Relaxed structures from a DFT study of a stack of α-In2Se3-type In2S3 (fourfold side down), α-In2Se3-type In2S3 (fourfold side down) and α-In2Se3-type In2S3 (fourfold side up) (bottom to top) in AbBcA BaAcB AcBbA stacking; sites lettered from the bottom, anions in capitals

They can include metastable forms, forms that only their symmetry keeps from distorting, and reference structures, such as a clean host or a free molecule. Many lattices were held, and may come from another functional.

A free-standing sheet (6 In and 9 S atoms), relaxed in r2SCAN+rVV10:
15
Lattice="3.3495 -1.9338 0 3.3495 1.9338 0 0 0 40" pbc="T T F"
S 0 0 7.474
In 2.233 0 8.619
S 2.233 0 11.004
In 4.466 0 12.63
S 0 0 13.833
S 2.233 0 16.842
In 0 0 17.982
S 0 0 20.367
In 4.466 0 21.992
S 2.233 0 23.196
S 0 0 26.15
In 4.466 0 27.351
S 2.233 0 28.98
In 2.233 0 31.364
S 0 0 32.51

A free-standing sheet (6 In and 9 S atoms), relaxed in rev-vdW-DF2:
15
Lattice="3.3693 -1.9453 0 3.3693 1.9453 0 0 0 40" pbc="T T F"
S 0 0 7.49
In 2.246 0 8.652
S 2.246 0 11.062
In 4.492 0 12.681
S 0 0 13.907
S 2.246 0 16.834
In 0 0 17.991
S 0 0 20.402
In 4.492 0 22.019
S 2.246 0 23.246
S 0 0 26.056
In 4.492 0 27.278
S 2.246 0 28.902
In 2.246 0 31.309
S 0 0 32.475

A free-standing sheet (2 In and 3 S atoms), relaxed in rev-vdW-DF2:
5
Lattice="3.3693 -1.9453 0 3.3693 1.9453 0 0 0 40" pbc="T T F"
S 0 0 16.791
In 2.246 0 17.956
S 2.246 0 20.362
In 4.492 0 21.988
S 0 0 23.209

A free-standing sheet (6 In and 9 S atoms), relaxed in optB86b-vdW:
15
Lattice="3.3621 -1.9411 0 3.3621 1.9411 0 0 0 40" pbc="T T F"
S 0 0 7.478
In 2.241 0 8.644
S 2.241 0 11.051
In 4.483 0 12.67
S 0 0 13.898
S 2.241 0 16.83
In 0 0 17.991
S 0 0 20.4
In 4.483 0 22.017
S 2.241 0 23.246
S 0 0 26.066
In 4.483 0 27.29
S 2.241 0 28.915
In 2.241 0 31.319
S 0 0 32.488

A free-standing sheet (2 In and 3 S atoms), relaxed in optB86b-vdW:
5
Lattice="3.3621 -1.9411 0 3.3621 1.9411 0 0 0 40" pbc="T T F"
S 0 0 16.789
In 2.241 0 17.958
S 2.241 0 20.361
In 4.483 0 21.987
S 0 0 23.211

A free-standing sheet (6 In and 9 S atoms), relaxed in LDA:
15
Lattice="3.3121 -1.9122 0 3.3121 1.9122 0 0 0 40" pbc="T T F"
S 0 0 7.764
In 2.208 0 8.91
S 2.208 0 11.287
In 4.416 0 12.87
S 0 0 14.084
S 2.208 0 16.887
In 0 0 18.031
S 0 0 20.409
In 4.416 0 21.991
S 2.208 0 23.207
S 0 0 25.872
In 4.416 0 27.082
S 2.208 0 28.672
In 2.208 0 31.045
S 0 0 32.195
